Relaxed crystal structures

InZrS3 (P-31m), relaxed in r2SCAN+rVV10:
{"group": "P-31m", "cell": {"a": 6.415, "c": 7.195}, "sites": [["In", "1a", 0, 0, 0], ["In", "1b", 0, 0, 0.5], ["Zr", "2c", "1/3", "2/3", 0], ["S", "6k", 0.3427, 0, 0.2047]]}

In2TiS5 (P-1), relaxed in r2SCAN+rVV10:
{"group": "P-1", "cell": {"a": 6.459, "b": 9.778, "c": 7.3, "alpha": 124.24, "beta": 72.13, "gamma": 109.41}, "sites": [["Ti", "2i", 0.5722, 0.2027, 0.0263], ["In", "2i", 0.207, 0.3985, 0.0052], ["In", "2i", 0.9298, 0.1398, 0.3559], ["S", "2i", 0.3174, 0.0823, 0.2276], ["S", "2i", 0.869, 0.3188, 0.2513], ["S", "2i", 0.6485, 0.8788, 0.2512], ["S", "2i", 0.5014, 0.4774, 0.2354], ["S", "2i", 0.1071, 0.7036, 0.2273]]}

In2TiSe5 (P-1), relaxed in r2SCAN+rVV10:
{"group": "P-1", "cell": {"a": 6.762, "b": 10.217, "c": 7.618, "alpha": 124.03, "beta": 72.36, "gamma": 109.4}, "sites": [["Ti", "2i", 0.5733, 0.1987, 0.018], ["In", "2i", 0.2107, 0.4026, 0.0124], ["In", "2i", 0.9275, 0.1372, 0.3504], ["Se", "2i", 0.3168, 0.083, 0.2288], ["Se", "2i", 0.867, 0.3248, 0.2577], ["Se", "2i", 0.644, 0.8762, 0.2593], ["Se", "2i", 0.505, 0.4806, 0.2416], ["Se", "2i", 0.1049, 0.7049, 0.2294]]}

In2TiS5 (C2/m), relaxed in r2SCAN+rVV10:
{"group": "C2/m", "cell": {"a": 6.288, "b": 18.269, "c": 6.525, "beta": 110.24}, "sites": [["In", "2a", 0, 0, 0], ["In", "4g", 0, 0.4, 0], ["In", "2d", 0, 0.5, 0.5], ["Ti", "4g", 0, 0.2139, 0], ["S", "4i", 0.7456, 0, 0.2601], ["S", "8j", 0.2437, 0.1024, 0.233], ["S", "8j", 0.7658, 0.2074, 0.2295]]}

ScIn3Ti2Se10 (C2/m), relaxed in r2SCAN+rVV10:
{"group": "C2/m", "cell": {"a": 6.566, "b": 18.97, "c": 6.704, "beta": 110.88}, "sites": [["In", "2a", 0, 0, 0], ["In", "4g", 0, 0.3995, 0], ["Sc", "2d", 0, 0.5, 0.5], ["Ti", "4g", 0, 0.2134, 0], ["Se", "4i", 0.7534, 0, 0.2653], ["Se", "8j", 0.2462, 0.1039, 0.2448], ["Se", "8j", 0.7711, 0.2069, 0.2413]]}

Sc3In3Te4I4 (R3m), relaxed in r2SCAN+rVV10:
{"group": "R3m", "cell": {"a": 8.476, "c": 23.719}, "sites": [["Sc", "9b", 0.4888, 0.5112, 0], ["In", "9b", 0.8426, 0.1574, 0.1565], ["Te", "3a", 0, 0, 0.2577], ["Te", "9b", 0.1702, 0.8298, 0.0673], ["I", "3a", 0, 0, 0.7321], ["I", "9b", 0.8256, 0.1744, 0.9295]]}

In2TiS5 (C2/m), relaxed in r2SCAN+rVV10:
{"group": "C2/m", "cell": {"a": 31.969, "b": 3.716, "c": 7.475, "beta": 126.65}, "sites": [["In", "4i", 0.6059, 0, 0.0295], ["In", "4i", 0.056, 0, 0.3726], ["Ti", "4i", 0.2124, 0, 0.0457], ["S", "4i", 0.4964, 0, 0.2458], ["S", "4i", 0.1203, 0, 0.2946], ["S", "4i", 0.71, 0, 0.2444], ["S", "4i", 0.3001, 0, 0.2151], ["S", "4i", 0.889, 0, 0.2052]]}

In3AlTi2Se10 (Cm), relaxed in r2SCAN+rVV10:
{"group": "Cm", "cell": {"a": 33.253, "b": 3.818, "c": 7.718, "beta": 126.43}, "sites": [["In", "2a", 0.6059, 0, 0.0295], ["In", "2a", 0.4043, 0, 1.0196], ["In", "2a", 0.0557, 0, 0.3684], ["Al", "2a", 0.9497, 0, 0.6678], ["Ti", "2a", 0.2171, 0, 0.078], ["Ti", "2a", 0.7969, 0, 1.0147], ["Se", "2a", 0.5028, 0, 0.3521], ["Se", "2a", 0.503, 0, 0.8396], ["Se", "2a", 0.1237, 0, 0.3139], ["Se", "2a", 0.89, 0, 0.7467], ["Se", "2a", 0.7142, 0, 0.2838], ["Se", "2a", 0.3017, 0, 0.8076], ["Se", "2a", 0.3076, 0, 0.2732], ["Se", "2a", 0.7067, 0, 0.8128], ["Se", "2a", 0.8997, 0, 0.2771], ["Se", "2a", 0.1154, 0, 0.8093]]}

In3AlTi2Se10 (P1), relaxed in r2SCAN+rVV10:
{"group": "P1", "cell": {"a": 6.71, "b": 10.153, "c": 7.503, "alpha": 124.3, "beta": 72.47, "gamma": 109.35}, "sites": [["Ti", "1a", 0.5733, 0.1987, 0.018], ["Ti", "1a", 0.4266, 0.8037, 0.9846], ["In", "1a", 0.2098, 0.4011, 0.0105], ["In", "1a", 0.797, 0.6014, 0.9826], ["Al", "1a", 0.9342, 0.1427, 0.3551], ["In", "1a", 0.0611, 0.8713, 0.6608], ["Se", "1a", 0.2954, 0.0876, 0.2285], ["Se", "1a", 0.6692, 0.9132, 0.7545], ["Se", "1a", 0.872, 0.3067, 0.2514], ["Se", "1a", 0.1347, 0.6741, 0.7301], ["Se", "1a", 0.6723, 0.8962, 0.2506], ["Se", "1a", 0.3574, 0.125, 0.7316], ["Se", "1a", 0.5174, 0.4863, 0.2385], ["Se", "1a", 0.4963, 0.524, 0.7546], ["Se", "1a", 0.1097, 0.7039, 0.2291], ["Se", "1a", 0.8961, 0.2895, 0.7514]]}

In2TiSe5 (C2/m), relaxed in r2SCAN:
{"group": "C2/m", "cell": {"a": 33.686, "b": 3.893, "c": 7.887, "beta": 126.07}, "sites": [["In", "4i", 0.6057, 0, 0.022], ["In", "4i", 0.0553, 0, 0.3612], ["Ti", "4i", 0.2114, 0, 0.0369], ["Se", "4i", 0.4966, 0, 0.2539], ["Se", "4i", 0.1207, 0, 0.2901], ["Se", "4i", 0.7088, 0, 0.239], ["Se", "4i", 0.2999, 0, 0.2203], ["Se", "4i", 0.8894, 0, 0.2134]]}

InZrSe2S (P-3m1), relaxed in r2SCAN+D3:
{"group": "P-3m1", "cell": {"a": 3.817, "c": 20.491}, "sites": [["In", "2c", 0, 0, 0.068], ["S", "2d", "1/3", "2/3", 0.1266], ["Se", "2d", "1/3", "2/3", 0.7258], ["Zr", "2c", 0, 0, 0.3499], ["Se", "2d", "1/3", "2/3", 0.4257]]}

In2TiSe5 (C2/m), relaxed in r2SCAN:
{"group": "C2/m", "cell": {"a": 6.59, "b": 19.865, "c": 6.824, "beta": 110.16}, "sites": [["In", "4g", 0, 0.3932, 0], ["In", "4i", 0.1396, 0, 0.3091], ["Ti", "4g", 0, 0.2135, 0], ["Se", "4i", 0.7291, 0, 0.2615], ["Se", "8j", 0.2616, 0.1172, 0.2442], ["Se", "8j", 0.769, 0.2074, 0.2352]]}

In4ZrTiSe10 (P1), relaxed in r2SCAN+rVV10:
{"group": "P1", "cell": {"a": 6.815, "b": 10.329, "c": 7.692, "alpha": 124.28, "beta": 72.41, "gamma": 109.39}, "sites": [["Ti", "1a", 0.5733, 0.2, 0.02], ["Zr", "1a", 0.4215, 0.7988, 0.9843], ["In", "1a", 0.2111, 0.3993, 0.0087], ["In", "1a", 0.7856, 0.5979, 0.9914], ["In", "1a", 0.9261, 0.1448, 0.3582], ["In", "1a", 0.0702, 0.866, 0.6545], ["Se", "1a", 0.3153, 0.0948, 0.237], ["Se", "1a", 0.6889, 0.9246, 0.7677], ["Se", "1a", 0.8685, 0.324, 0.2535], ["Se", "1a", 0.1174, 0.6714, 0.7374], ["Se", "1a", 0.6553, 0.8805, 0.2692], ["Se", "1a", 0.3549, 0.1221, 0.7429], ["Se", "1a", 0.5043, 0.4799, 0.238], ["Se", "1a", 0.4955, 0.5066, 0.752], ["Se", "1a", 0.0973, 0.7018, 0.2366], ["Se", "1a", 0.8938, 0.3004, 0.7758]]}
